Relaxed structures from a DFT study of the I2 stacking fault on (0001) in a random wurtzite Ga0.5Al0.5N alloy

They can include metastable forms and reference structures, such as a clean host or a free molecule. Learned potentials proposed many of the starting structures, and made any amorphous part.

The alloy (36 Al, 36 Ga and 72 N atoms), relaxed in r2SCAN:
144
Lattice="9.4305 -5.4447 0 0 10.8894 0 0 1.8149 15.2973" pbc="T T T"
Al 6.293 -1.831 0.309
Al 1.569 0.912 0.296
Ga 4.707 0.917 0.319
Ga 7.87 0.904 0.306
Al -0.001 3.614 0.304
Ga 3.122 3.63 0.313
Ga 6.296 3.643 0.318
Al 1.563 6.346 0.317
Al 4.711 6.358 0.305
Al 7.869 6.357 0.295
Ga 0.014 9.084 0.316
Ga 3.133 9.074 0.306
N 6.285 -1.81 2.197
N 1.622 0.875 2.199
N 0.035 3.639 2.199
N 1.521 6.331 2.22
N 4.699 6.345 2.188
N 7.874 6.301 2.193
N 3.097 9.096 2.247
N 4.717 0.967 2.27
N 7.86 0.963 2.256
N 3.101 3.603 2.26
N 6.325 3.615 2.273
N 0.015 9.075 2.276
Ga 7.869 -0.896 2.849
Ga 0.022 1.801 2.84
Al 1.566 4.539 2.84
Ga 6.291 7.244 2.841
Ga 4.705 -0.896 2.862
Al 3.132 1.814 2.86
Al 6.292 1.823 2.862
Ga 4.706 4.528 2.87
Al 7.877 4.528 2.85
Al 0.001 7.269 2.859
Ga 3.124 7.256 2.863
Al 1.567 9.991 2.866
N 1.608 4.527 4.73
N 7.903 4.516 4.743
N 4.668 -0.927 4.804
N 7.862 -0.875 4.798
N 0.044 1.788 4.79
N 3.101 1.837 4.759
N 6.311 1.792 4.753
N 9.408 1.834 4.762
N 4.673 4.561 4.825
N 6.255 7.23 4.785
N 3.175 7.285 4.813
N 1.579 9.983 4.774
Ga 6.278 -1.819 5.417
Al 1.59 0.89 5.402
Ga 4.7 0.918 5.405
Al 7.864 0.922 5.384
Ga 0.021 3.629 5.405
Al 3.129 3.624 5.395
Ga 6.294 3.633 5.391
Ga 1.573 6.348 5.406
Ga 7.867 6.342 5.404
Al 4.704 6.357 5.419
Al 0.018 9.074 5.376
Al 3.123 9.074 5.413
N 1.619 0.872 7.304
N 7.857 0.916 7.276
N 0.045 3.647 7.349
N 3.1 3.602 7.298
N 6.286 3.641 7.331
N 4.711 6.402 7.317
N 7.832 6.386 7.347
N 0.046 9.09 7.275
N 3.134 9.065 7.321
N 6.247 -1.828 7.365
N 4.669 0.888 7.356
N 1.617 6.318 7.355
Al 4.689 -0.915 7.925
Ga 7.859 -0.909 7.95
Al 3.133 1.82 7.943
Ga 4.689 4.551 7.946
Ga 0.015 7.256 7.948
Al 3.144 7.267 7.94
Al 6.275 7.266 7.942
Al 1.584 9.974 7.929
Ga 0.031 1.803 7.964
Ga 6.272 1.811 7.957
Al 1.589 4.531 7.964
Ga 7.884 4.542 7.954
N 4.698 -0.902 9.818
N 3.093 7.232 9.85
N 6.295 7.261 9.834
N 1.53 9.95 9.839
N 7.902 -0.887 9.896
N 0.066 1.784 9.921
N 3.139 1.876 9.852
N 6.246 1.854 9.906
N 1.573 4.531 9.875
N 4.67 4.534 9.905
N 7.912 4.558 9.899
N 0.029 7.225 9.908
Ga 7.884 -2.733 10.517
Ga 3.118 0.018 10.477
Ga 6.281 0 10.495
Al 1.585 2.74 10.515
Al 4.694 2.743 10.51
Ga 7.871 2.72 10.528
Al 0.022 5.431 10.506
Al 3.121 5.445 10.495
Ga 6.29 5.439 10.509
Al 1.565 8.163 10.485
Ga 4.696 8.161 10.477
Al 0.026 10.882 10.523
N 9.427 -0.063 12.403
N 3.094 0.035 12.435
N 6.278 -0.005 12.436
N 1.576 2.727 12.426
N 4.713 2.781 12.414
N 3.136 5.405 12.395
N 1.522 8.188 12.381
N 4.708 8.165 12.422
N 0.011 10.89 12.434
N 7.907 -2.757 12.477
N 7.862 2.761 12.486
N 6.339 5.428 12.465
Al 1.552 0.93 13.049
Al 3.134 3.626 13.045
Ga 1.56 6.352 13.047
Ga 6.3 -1.832 13.081
Ga 4.703 0.932 13.058
Ga 7.87 0.902 13.07
Al 0.018 3.614 13.074
Al 6.285 3.634 13.057
Ga 4.718 6.331 13.057
Al 7.883 6.338 13.065
Al 0.003 9.093 13.058
Ga 3.118 9.08 13.059
N 1.574 0.957 14.939
N 3.104 3.615 14.938
N 6.287 3.635 14.942
N 6.286 -1.823 15.039
N 4.754 0.887 15.004
N 7.861 0.855 15.022
N 0.005 3.631 14.985
N 1.521 6.375 14.999
N 4.704 6.388 15.002
N 7.87 6.393 14.956
N 3.133 9.03 15.012
N 0.045 9.065 14.951

The alloy (36 Al, 36 Ga and 72 N atoms), relaxed in r2SCAN:
144
Lattice="9.4305 -5.4447 0 0 10.8894 0 1.5718 -0.9075 15.2974" pbc="T T T"
Al 7.871 -4.532 0.296
Al 6.295 -1.831 0.309
Al 9.43 -1.831 0.305
Al 1.568 0.911 0.296
Ga 4.707 0.915 0.317
Ga 7.871 0.904 0.307
Ga 3.121 3.627 0.313
Ga 6.297 3.641 0.318
Ga 9.445 3.64 0.317
Al 1.562 6.346 0.318
Al 4.712 6.357 0.305
Ga 3.133 9.074 0.305
N 6.286 -1.81 2.196
N 9.464 -1.806 2.2
N 1.621 0.875 2.199
N 1.52 6.331 2.221
N 4.698 6.344 2.189
N 7.874 6.301 2.195
N 3.097 9.096 2.246
N 4.717 0.967 2.268
N 7.86 0.964 2.257
N 3.1 3.602 2.26
N 6.326 3.615 2.273
N 9.445 3.631 2.277
Ga 9.452 -3.643 2.842
Ga 7.868 -0.896 2.85
Al 1.565 4.539 2.841
Ga 6.29 7.245 2.841
Al 1.568 -0.898 2.867
Ga 4.705 -0.895 2.86
Al 3.132 1.813 2.859
Al 6.292 1.822 2.861
Al 9.432 1.825 2.861
Ga 4.705 4.527 2.869
Al 7.877 4.528 2.851
Ga 3.124 7.257 2.862
N 1.608 4.526 4.731
N 7.902 4.515 4.744
N 9.473 -3.655 4.792
N 1.582 -0.906 4.774
N 4.668 -0.927 4.801
N 7.858 -0.873 4.798
N 3.101 1.835 4.758
N 6.31 1.79 4.752
N 9.409 1.837 4.764
N 4.672 4.558 4.824
N 6.253 7.231 4.785
N 3.175 7.285 4.813
Ga 6.274 -1.817 5.419
Ga 9.447 -1.811 5.405
Al 1.59 0.89 5.401
Ga 4.7 0.915 5.407
Al 7.864 0.924 5.385
Al 3.128 3.62 5.394
Ga 6.292 3.629 5.391
Al 9.452 3.634 5.377
Ga 1.574 6.348 5.405
Ga 7.863 6.343 5.402
Al 4.703 6.354 5.417
Al 3.128 9.075 5.415
N 7.825 -4.503 7.344
N 9.465 -1.787 7.349
N 1.614 0.873 7.303
N 7.862 0.923 7.276
N 3.097 3.591 7.297
N 6.283 3.633 7.331
N 9.485 3.659 7.277
N 4.708 6.392 7.314
N 3.146 9.065 7.325
N 6.24 -1.826 7.367
N 4.67 0.886 7.356
N 1.62 6.318 7.355
Ga 9.454 -3.635 7.947
Al 1.6 -0.913 7.935
Al 3.131 1.809 7.948
Ga 9.453 1.824 7.94
Ga 4.683 4.541 7.944
Ga 7.88 4.541 7.944
Al 3.148 7.266 7.94
Al 6.266 7.265 7.936
Al 4.693 -0.909 7.953
Ga 7.848 -0.898 7.954
Ga 6.274 1.805 7.964
Al 1.588 4.528 7.956
N 1.634 -0.934 9.847
N 3.105 7.231 9.848
N 6.274 7.26 9.825
N 9.481 -3.612 9.894
N 4.711 -0.853 9.861
N 7.819 -0.865 9.905
N 3.14 1.811 9.864
N 6.248 1.804 9.917
N 9.478 1.842 9.888
N 1.608 4.502 9.862
N 4.661 4.506 9.906
N 7.874 4.537 9.886
Ga 9.473 -5.453 10.518
Ga 4.693 -2.708 10.486
Ga 7.859 -2.722 10.491
Al 3.148 0.014 10.496
Al 6.266 0.014 10.517
Ga 9.45 -0.001 10.512
Al 1.597 2.717 10.5
Al 4.691 2.71 10.501
Ga 7.863 2.71 10.524
Al 3.126 5.445 10.491
Ga 6.269 5.439 10.494
Al 1.595 8.173 10.505
N 4.667 -2.689 12.441
N 7.853 -2.727 12.433
N 3.142 0.004 12.412
N 6.285 0.055 12.419
N 1.57 2.665 12.397
N 4.706 2.678 12.401
N 6.28 5.444 12.436
N 3.088 5.468 12.385
N 1.579 8.175 12.421
N 9.485 -5.477 12.477
N 9.436 0.042 12.474
N 7.911 2.704 12.477
Al 3.122 -1.791 13.044
Al 4.703 0.899 13.044
Ga 3.132 3.632 13.048
Ga 6.277 -1.793 13.06
Ga 9.443 -1.817 13.067
Al 1.592 0.896 13.071
Al 7.858 0.909 13.058
Ga 6.288 3.607 13.062
Al 9.455 3.618 13.066
Ga 7.875 6.336 13.082
Al 1.571 6.377 13.054
Ga 4.686 6.357 13.064
N 3.145 -1.765 14.935
N 4.674 0.89 14.937
N 7.86 0.91 14.943
N 1.616 6.345 14.948
N 9.434 -1.867 15.019
N 6.327 -1.838 15.005
N 1.579 0.91 14.983
N 3.093 3.653 15
N 6.276 3.663 15.006
N 9.443 3.671 14.957
N 4.703 6.306 15.016
N 7.86 6.344 15.04

The alloy (36 Al, 36 Ga and 72 N atoms), relaxed in r2SCAN:
144
Lattice="9.4305 -5.4447 0 0 10.8894 0 -1.5718 -0.9075 15.2972" pbc="T T T"
Al 7.868 -4.532 0.295
Ga 3.135 -1.815 0.306
Al 6.293 -1.83 0.309
Al 1.569 0.911 0.296
Ga 4.708 0.916 0.318
Ga 7.868 0.903 0.306
Al -0.001 3.613 0.305
Ga 3.123 3.628 0.313
Ga 6.295 3.642 0.319
Al 1.562 6.344 0.318
Al 4.712 6.359 0.306
Ga 0.012 9.082 0.315
N 7.873 -4.589 2.192
N 3.099 -1.793 2.247
N 6.285 -1.81 2.195
N 1.623 0.876 2.199
N 0.034 3.639 2.199
N 1.52 6.331 2.222
N 4.699 6.345 2.19
N 4.717 0.967 2.269
N 7.859 0.963 2.256
N 3.101 3.603 2.261
N 6.326 3.615 2.273
N 0.015 9.075 2.276
Ga 6.292 -3.644 2.841
Ga 7.868 -0.898 2.848
Ga 0.02 1.8 2.839
Al 1.566 4.539 2.841
Al 7.878 4.528 2.85
Al 1.567 -0.898 2.865
Ga 4.706 -0.895 2.862
Al 3.133 1.814 2.861
Al 6.293 1.822 2.862
Ga 4.706 4.528 2.87
Al 0.001 7.269 2.86
Ga 3.124 7.257 2.863
N 1.608 4.526 4.732
N 7.906 4.515 4.742
N 6.257 -3.658 4.785
N 1.579 -0.904 4.773
N 4.67 -0.925 4.804
N 7.859 -0.878 4.795
N 0.04 1.787 4.788
N 3.102 1.837 4.76
N 6.313 1.789 4.752
N 4.675 4.559 4.826
N -0.023 7.28 4.764
N 3.174 7.287 4.815
Ga 7.865 -4.551 5.407
Al 3.124 -1.809 5.411
Ga 6.276 -1.818 5.423
Al 1.586 0.893 5.399
Ga 4.702 0.919 5.408
Al 7.865 0.917 5.383
Ga 0.017 3.628 5.403
Al 3.129 3.624 5.396
Ga 6.298 3.631 5.388
Ga 1.572 6.349 5.406
Al 4.707 6.358 5.414
Al 0.02 9.076 5.379
N 3.136 -1.812 7.318
N 1.609 0.883 7.299
N 7.862 0.902 7.271
N 0.038 3.645 7.344
N 3.101 3.603 7.302
N 6.295 3.634 7.326
N 4.715 6.403 7.309
N 0.055 9.093 7.281
N 7.827 -4.513 7.351
N 6.239 -1.827 7.372
N 4.673 0.895 7.361
N 1.617 6.321 7.358
Al 6.275 -3.626 7.949
Al 1.59 -0.9 7.932
Al 4.687 -0.905 7.942
Al 3.128 1.817 7.94
Ga 4.698 4.551 7.927
Ga 0.01 7.256 7.947
Al 3.149 7.276 7.916
Ga 7.854 -0.917 7.963
Ga 0.018 1.805 7.967
Ga 6.286 1.805 7.955
Al 1.582 4.529 7.956
Ga 7.888 4.532 7.967
N 6.33 -3.614 9.843
N 1.569 -0.852 9.845
N 4.668 -0.865 9.844
N 3.097 1.812 9.848
N 3.132 7.27 9.811
N 7.887 -0.945 9.919
N 0.002 1.803 9.931
N 6.335 1.837 9.9
N 1.523 4.505 9.861
N 4.72 4.545 9.875
N 7.925 4.504 9.922
N -0.042 7.227 9.903
Ga 4.718 -2.712 10.474
Al 7.87 -2.742 10.508
Al 0.017 0.005 10.522
Al 3.127 0.025 10.489
Ga 6.288 -0.006 10.518
Al 1.561 2.717 10.499
Ga 4.709 2.713 10.505
Al 7.874 2.718 10.535
Al -0.007 5.431 10.501
Ga 3.118 5.449 10.484
Ga 6.318 5.444 10.516
Ga 1.556 8.187 10.486
N 7.852 -2.788 12.405
N 4.711 -2.722 12.417
N 0.006 -0.001 12.432
N 3.146 0.061 12.397
N 1.572 2.681 12.398
N 7.865 2.724 12.443
N 3.134 5.449 12.428
N -0.05 5.461 12.394
N 1.527 8.204 12.443
N 6.287 0.039 12.477
N 4.764 2.706 12.463
N 6.336 5.415 12.476
Al 1.566 0.901 13.042
Ga -0.011 3.623 13.048
Al 7.879 -4.555 13.076
Ga 3.137 -1.787 13.051
Ga 6.298 -1.819 13.069
Al 4.713 0.913 13.053
Al 7.858 0.924 13.059
Ga 3.147 3.613 13.06
Al 6.307 3.618 13.065
Ga 4.729 6.342 13.077
Ga 1.544 6.359 13.066
Al -0.019 9.094 13.054
N 0.002 -1.767 14.943
N 1.534 0.891 14.936
N 4.714 0.912 14.939
N 7.864 -4.538 14.986
N 6.289 -1.868 15.02
N 3.184 -1.835 14.999
N -0.051 3.649 15
N 3.132 3.666 15.005
N 6.296 3.671 14.956
N -1.529 6.34 14.952
N 1.56 6.307 15.018
N 4.714 6.346 15.036

The alloy (36 Al, 36 Ga and 72 N atoms), relaxed in r2SCAN:
144
Lattice="9.4305 -5.4447 0 0 10.8894 0 1.5718 0.9075 15.2965" pbc="T T T"
Al 6.294 -1.829 0.312
Al 9.426 -1.837 0.309
Al 1.565 0.909 0.301
Ga 4.711 0.92 0.309
Ga 7.871 0.9 0.307
Ga 3.12 3.628 0.31
Ga 9.445 3.637 0.303
Ga 6.301 3.65 0.318
Al 1.561 6.341 0.32
Al 4.714 6.362 0.316
Al 7.867 6.359 0.301
Ga 3.135 9.074 0.308
N 6.286 -1.809 2.198
N 9.464 -1.808 2.202
N 1.62 0.875 2.201
N 1.52 6.331 2.222
N 4.701 6.347 2.197
N 7.873 6.301 2.196
N 3.098 9.098 2.249
N 4.719 0.969 2.264
N 7.861 0.962 2.256
N 3.101 3.603 2.259
N 6.328 3.616 2.272
N 9.445 3.63 2.268
Ga 9.451 -3.645 2.844
Al 1.566 4.538 2.84
Al 7.878 4.527 2.849
Ga 6.292 7.247 2.846
Ga 4.706 -0.893 2.86
Ga 7.868 -0.896 2.851
Al 3.133 1.814 2.856
Al 6.293 1.823 2.859
Al 9.431 1.825 2.858
Ga 4.706 4.527 2.87
Ga 3.123 7.258 2.864
Al 1.566 9.991 2.864
N 1.61 4.528 4.73
N 7.903 4.516 4.741
N 9.472 -3.655 4.792
N 4.669 -0.927 4.803
N 7.86 -0.874 4.799
N 3.101 1.837 4.756
N 6.312 1.788 4.751
N 9.408 1.837 4.761
N 4.673 4.558 4.825
N 6.256 7.232 4.79
N 3.174 7.287 4.816
N 1.579 9.985 4.772
Ga 6.277 -1.816 5.422
Ga 9.452 -1.812 5.403
Al 1.589 0.892 5.399
Ga 4.699 0.917 5.403
Al 7.866 0.922 5.385
Al 3.127 3.621 5.396
Ga 6.294 3.629 5.387
Al 9.449 3.633 5.375
Ga 1.572 6.349 5.405
Ga 7.866 6.34 5.407
Al 4.704 6.355 5.417
Al 3.123 9.079 5.415
N 9.478 -1.789 7.344
N 1.612 0.88 7.299
N 7.866 0.915 7.276
N 3.097 3.595 7.302
N 6.285 3.629 7.327
N 9.478 3.657 7.271
N 4.711 6.396 7.314
N 3.132 9.075 7.326
N 6.246 -1.826 7.372
N 4.666 0.886 7.352
N 1.618 6.323 7.356
N 7.829 6.381 7.351
Al 4.689 -0.911 7.943
Al 3.128 1.81 7.949
Ga 9.449 1.827 7.946
Ga 4.689 4.54 7.939
Al 3.148 7.274 7.931
Al 6.272 7.262 7.943
Al 1.58 9.988 7.935
Ga 9.455 -3.631 7.957
Ga 7.864 -0.907 7.956
Ga 6.274 1.797 7.953
Al 1.591 4.536 7.965
Ga 7.877 4.533 7.955
N 4.701 -0.867 9.839
N 6.288 7.249 9.829
N 3.106 7.253 9.827
N 1.522 10.019 9.841
N 9.481 -3.603 9.905
N 7.915 -0.924 9.901
N 3.129 1.813 9.859
N 6.25 1.775 9.892
N 9.471 1.848 9.896
N 1.583 4.543 9.873
N 4.667 4.501 9.887
N 7.891 4.502 9.898
Ga 6.284 -1.809 10.483
Al 9.467 -1.811 10.497
Al 1.58 0.911 10.493
Al 4.684 0.909 10.482
Ga 7.874 0.917 10.51
Al 3.119 3.607 10.491
Ga 6.277 3.613 10.513
Al 9.448 3.636 10.508
Al 1.576 6.35 10.471
Ga 4.699 6.348 10.48
Ga 7.877 6.354 10.498
Ga 3.12 9.086 10.484
N 6.287 -1.815 12.429
N 9.488 -1.836 12.398
N 1.573 0.904 12.409
N 4.664 0.925 12.389
N 3.136 3.576 12.4
N 9.437 3.638 12.423
N 4.714 6.346 12.421
N 7.904 6.323 12.445
N 1.575 6.406 12.372
N 3.099 9.11 12.446
N 7.867 0.958 12.454
N 6.28 3.576 12.469
Al 3.131 0.018 13.034
Ga 6.273 0.025 13.047
Al 4.698 2.707 13.038
Al 7.874 2.744 13.049
Ga 3.122 5.428 13.041
Al 9.459 5.437 13.041
Al 1.564 8.178 13.039
Ga 7.881 -2.726 13.065
Ga 9.446 0.001 13.051
Al 1.584 2.698 13.053
Ga 6.295 5.43 13.063
Ga 4.692 8.171 13.067
N 3.151 0.05 14.929
N 4.669 2.702 14.935
N 7.869 2.736 14.936
N 9.445 5.494 14.939
N 1.614 8.149 14.938
N 7.86 -2.726 15.032
N 9.433 -0.055 15.01
N 6.326 -0.022 14.999
N 1.572 2.718 14.974
N 3.085 5.46 14.999
N 6.277 5.487 15.011
N 4.704 8.119 15.023

The alloy (36 Al, 36 Ga and 72 N atoms), relaxed in r2SCAN:
144
Lattice="9.4305 -5.4447 0 0 10.8894 0 -1.5718 0.9075 15.2965" pbc="T T T"
Al 7.868 -4.525 0.31
Al 6.293 -1.831 0.315
Al 1.569 0.91 0.301
Ga 4.71 0.913 0.307
Ga 7.87 0.907 0.305
Al -0.005 3.617 0.312
Ga 3.123 3.625 0.309
Ga 6.296 3.644 0.312
Al 1.565 6.343 0.323
Al 4.713 6.354 0.307
Ga 0.017 9.09 0.313
Ga 3.14 9.067 0.301
N 6.284 -1.809 2.2
N 1.622 0.875 2.201
N 0.032 3.641 2.204
N 1.522 6.332 2.224
N 4.698 6.343 2.19
N 7.872 6.304 2.202
N 3.099 9.095 2.243
N 4.718 0.966 2.263
N 7.859 0.965 2.255
N 3.102 3.602 2.258
N 6.324 3.615 2.268
N 0.015 9.078 2.275
Ga 0.022 1.802 2.843
Al 1.567 4.539 2.84
Al 7.876 4.528 2.848
Ga 6.288 7.246 2.845
Al 1.569 -0.899 2.865
Ga 4.704 -0.894 2.861
Ga 7.866 -0.894 2.851
Al 3.134 1.813 2.858
Al 6.291 1.823 2.859
Ga 4.705 4.526 2.869
Al 0.001 7.271 2.858
Ga 3.124 7.257 2.865
N 1.611 4.527 4.731
N 7.902 4.516 4.741
N 1.581 -0.905 4.773
N 4.668 -0.927 4.803
N 7.86 -0.873 4.798
N 0.042 1.79 4.792
N 3.102 1.836 4.757
N 6.311 1.789 4.75
N 4.672 4.558 4.824
N 6.254 7.232 4.789
N -0.022 7.281 4.762
N 3.175 7.287 4.817
Ga 6.277 -1.817 5.422
Al 1.588 0.892 5.4
Ga 4.7 0.916 5.405
Al 7.866 0.923 5.385
Ga 0.02 3.633 5.402
Al 3.128 3.621 5.397
Ga 6.293 3.63 5.387
Ga 1.572 6.349 5.405
Ga 7.865 6.341 5.404
Al 4.704 6.354 5.418
Al 0.018 9.078 5.374
Al 3.124 9.078 5.417
N 7.827 -4.506 7.347
N 1.61 0.88 7.3
N 7.866 0.916 7.276
N 3.097 3.594 7.303
N 6.285 3.632 7.326
N 0.045 3.654 7.342
N 4.712 6.394 7.314
N 0.047 9.102 7.271
N 3.135 9.073 7.329
N 6.247 -1.826 7.371
N 4.668 0.886 7.354
N 1.618 6.321 7.357
Al 1.581 -0.904 7.932
Al 4.694 -0.911 7.944
Al 3.129 1.809 7.947
Ga 4.689 4.54 7.941
Ga 0.019 7.272 7.946
Al 3.15 7.269 7.931
Al 6.272 7.263 7.944
Ga 7.863 -0.905 7.956
Ga 0.02 1.814 7.957
Ga 6.277 1.803 7.953
Al 1.589 4.531 7.964
Ga 7.875 4.539 7.955
N 1.527 -0.876 9.839
N 4.711 -0.866 9.842
N 3.11 7.241 9.827
N 6.287 7.253 9.83
N 7.914 -0.918 9.9
N 0.043 1.841 9.905
N 3.13 1.808 9.857
N 6.255 1.789 9.892
N 1.577 4.53 9.871
N 4.666 4.5 9.889
N 7.891 4.514 9.897
N 0.043 7.294 9.898
Ga 7.87 -4.528 10.517
Ga 6.291 -1.808 10.495
Al 1.576 0.907 10.481
Al 4.692 0.914 10.475
Ga 7.873 0.924 10.512
Al 0.026 3.63 10.504
Al 3.118 3.602 10.487
Ga 6.281 3.626 10.524
Al 1.576 6.338 10.461
Ga 4.704 6.345 10.491
Al 0.014 9.085 10.501
Ga 3.128 9.077 10.468
N 6.334 -1.834 12.446
N 1.529 0.919 12.388
N 4.714 0.954 12.376
N -0.001 3.584 12.41
N 3.131 3.565 12.396
N 1.573 6.338 12.357
N 4.759 6.32 12.438
N -0.039 9.113 12.406
N 3.145 9.069 12.418
N 7.855 -4.532 12.478
N 7.859 0.971 12.454
N 6.286 3.641 12.488
Al -0.005 0.013 13.036
Ga 3.137 0.019 13.035
Al 1.562 2.704 13.03
Al 4.714 2.73 13.031
Ga -0.006 5.434 13.05
Ga 3.144 5.416 13.034
Ga 1.547 8.158 13.045
Al 7.876 -2.732 13.073
Ga 6.282 0.013 13.056
Al 7.861 2.754 13.06
Al 6.305 5.444 13.066
Ga 4.728 8.156 13.073
N 0.013 0.048 14.931
N 1.531 2.701 14.928
N 4.717 2.729 14.922
N 7.863 -2.719 14.989
N 3.188 -0.026 14.988
N 6.283 -0.049 15.016
N -0.051 5.463 15.005
N 3.132 5.479 14.987
N 6.297 5.498 14.958
N 1.562 8.112 15.005
N -1.523 8.16 14.955
N 4.715 8.16 15.038

The alloy (36 Al, 36 Ga and 72 N atoms), relaxed in r2SCAN:
144
Lattice="9.4305 -5.4447 0 0 10.8894 0 0 -1.8149 15.2966" pbc="T T T"
Al 7.87 -4.525 0.31
Ga 3.136 -1.822 0.303
Al 6.296 -1.829 0.318
Al 9.427 -1.832 0.308
Al 1.569 0.908 0.299
Ga 4.709 0.917 0.313
Ga 7.869 0.908 0.304
Ga 3.121 3.629 0.308
Ga 6.296 3.652 0.313
Al 1.563 6.341 0.319
Al 4.712 6.358 0.309
Ga 0.014 9.084 0.31
N 7.874 -4.587 2.202
N 3.097 -1.796 2.245
N 6.287 -1.81 2.203
N 1.622 0.874 2.2
N 0.034 3.639 2.202
N 1.521 6.33 2.221
N 4.699 6.344 2.192
N 4.718 0.967 2.266
N 7.859 0.964 2.254
N 3.101 3.603 2.257
N 6.325 3.617 2.269
N 0.014 9.075 2.272
Ga 6.29 -3.644 2.846
Ga 0.023 1.801 2.844
Al 1.567 4.538 2.84
Al 7.877 4.527 2.849
Al 1.568 -0.9 2.865
Ga 4.704 -0.895 2.861
Ga 7.869 -0.894 2.851
Al 3.133 1.814 2.857
Al 6.292 1.824 2.858
Ga 4.705 4.526 2.871
Al 0.001 7.269 2.856
Ga 3.123 7.256 2.864
N 6.312 1.789 4.749
N 1.611 4.528 4.731
N 7.902 4.516 4.742
N 6.255 -3.659 4.789
N 1.58 -0.905 4.772
N 4.668 -0.927 4.803
N 7.86 -0.873 4.798
N 0.043 1.79 4.792
N 3.101 1.837 4.757
N 9.408 1.836 4.759
N 4.673 4.558 4.827
N 3.174 7.287 4.815
Ga 7.866 -4.548 5.406
Al 3.123 -1.812 5.415
Ga 6.277 -1.817 5.42
Al 1.589 0.892 5.4
Ga 4.7 0.917 5.403
Al 7.866 0.924 5.384
Ga 0.021 3.633 5.402
Al 3.128 3.621 5.398
Ga 6.294 3.628 5.388
Ga 1.572 6.35 5.405
Al 4.704 6.356 5.418
Al 0.019 9.077 5.373
N 3.132 -1.818 7.326
N 1.612 0.88 7.301
N 7.866 0.917 7.275
N 3.098 3.595 7.305
N 6.288 3.628 7.327
N 0.046 3.656 7.343
N 4.711 6.398 7.315
N 0.048 9.099 7.269
N 7.83 -4.505 7.351
N 6.245 -1.827 7.37
N 4.667 0.885 7.353
N 1.617 6.325 7.356
Al 6.273 -3.625 7.947
Al 1.58 -0.904 7.932
Al 4.689 -0.913 7.94
Al 3.13 1.808 7.95
Ga 4.693 4.542 7.935
Al 3.147 7.271 7.934
Ga 7.861 -0.904 7.951
Ga 0.025 1.816 7.96
Ga 6.276 1.797 7.957
Al 1.589 4.538 7.962
Ga 7.88 4.536 7.951
Ga 0.017 7.271 7.951
N 6.29 -3.636 9.836
N 1.522 -0.875 9.836
N 4.698 -0.872 9.833
N 3.103 7.245 9.832
N 7.909 -0.917 9.891
N 0.054 1.849 9.912
N 3.133 1.809 9.862
N 6.251 1.775 9.9
N 1.581 4.545 9.867
N 4.675 4.504 9.881
N 7.898 4.51 9.891
N 0.035 7.291 9.904
Ga 7.881 -4.533 10.505
Ga 3.119 -1.809 10.479
Ga 6.283 -1.801 10.485
Al 1.58 0.903 10.488
Al 4.686 0.9 10.485
Ga 7.872 0.915 10.531
Al 0.029 3.646 10.49
Al 3.123 3.611 10.467
Ga 6.287 3.62 10.505
Al 1.571 6.346 10.482
Ga 4.702 6.347 10.486
Al 0.016 9.082 10.508
N 3.096 -1.803 12.438
N 6.287 -1.766 12.435
N 4.702 0.848 12.395
N 1.572 0.853 12.399
N 3.139 3.614 12.36
N 0.002 3.69 12.387
N 4.718 6.349 12.431
N 1.53 6.383 12.393
N 0.002 9.076 12.42
N 7.911 -4.557 12.454
N 7.86 0.919 12.492
N 6.332 3.598 12.451
Al 3.134 -0.01 13.037
Al 6.284 0.02 13.042
Ga 1.556 2.708 13.035
Ga 4.714 2.699 13.037
Ga 3.116 5.436 13.045
Al 0.002 5.463 13.047
Al 1.556 8.171 13.033
Ga 4.707 -2.706 13.057
Ga 7.87 -2.709 13.057
Al 0.022 -0.022 13.063
Al 7.886 2.725 13.059
Ga 6.303 5.436 13.081
N 1.579 -2.678 14.929
N 3.102 -0.017 14.933
N 6.287 0.014 14.931
N 0.047 5.432 14.944
N 7.86 -2.77 15.016
N 4.758 -2.747 15.006
N 0.006 -0.002 14.982
N 1.516 2.739 14.994
N 4.701 2.762 14.99
N 7.873 2.778 14.953
N 3.132 5.391 15.005
N 6.287 5.44 15.043
